Relaxed structures from a DFT study of the gas-phase reaction CoCp(CO) + SiH3NHSiH3 → CoH(N(SiH3)2)Cp(CO); second reactant: a molecular model of an imide bridge, surface modeled: silicon nitride

They can include metastable forms and fragments. Learned potentials proposed many of the starting structures.

A free molecule (6 C, 1 Co, 12 H, 1 N, 1 O and 2 Si atoms, singlet), relaxed in ωB97X-D3(BJ):
23
pbc="F F F"
Co -0.604 0.386 0.137
C -1.413 0.979 1.946
H -1.988 1.893 2.097
C -1.944 -0.284 1.566
H -2.991 -0.5 1.356
C -0.855 -1.197 1.441
H -0.917 -2.235 1.121
C 0.34 -0.499 1.803
H 1.347 -0.909 1.757
C 0.01 0.838 2.113
H 0.706 1.625 2.4
C -0.657 1.906 -0.768
O -0.718 2.843 -1.405
H -1.619 0.02 -0.824
Si 2.27 0.396 -0.983
H 2.25 1.892 -1.018
H 2.959 0.057 0.302
H 3.143 -0.083 -2.092
N 0.713 -0.259 -1.109
Si 0.132 -1.426 -2.194
H -0.488 -2.596 -1.498
H -0.922 -0.899 -3.112
H 1.247 -1.949 -3.038

The reactants' complex (6 C, 1 Co, 12 H, 1 N, 1 O and 2 Si atoms, triplet), relaxed in ωB97X-D3(BJ):
23
pbc="F F F"
Co -0.152 0.58 0.199
C -1.843 1.064 1.7
H -1.934 2.021 2.214
C -2.384 0.749 0.425
H -2.976 1.417 -0.201
C -2.042 -0.603 0.118
H -2.367 -1.162 -0.762
C -1.282 -1.115 1.213
H -0.881 -2.126 1.303
C -1.159 -0.089 2.186
H -0.633 -0.17 3.138
C 1.144 1.692 0.857
O 1.843 2.413 1.404
Si 0.452 0.249 -2.309
H 1.595 0.864 -3.024
H -0.263 1.37 -1.578
H -0.51 -0.369 -3.25
N 1.043 -0.936 -1.19
H 0.448 -1.743 -1.055
Si 2.633 -1.016 -0.488
H 2.551 -1.297 0.965
H 3.274 0.296 -0.738
H 3.442 -2.088 -1.127
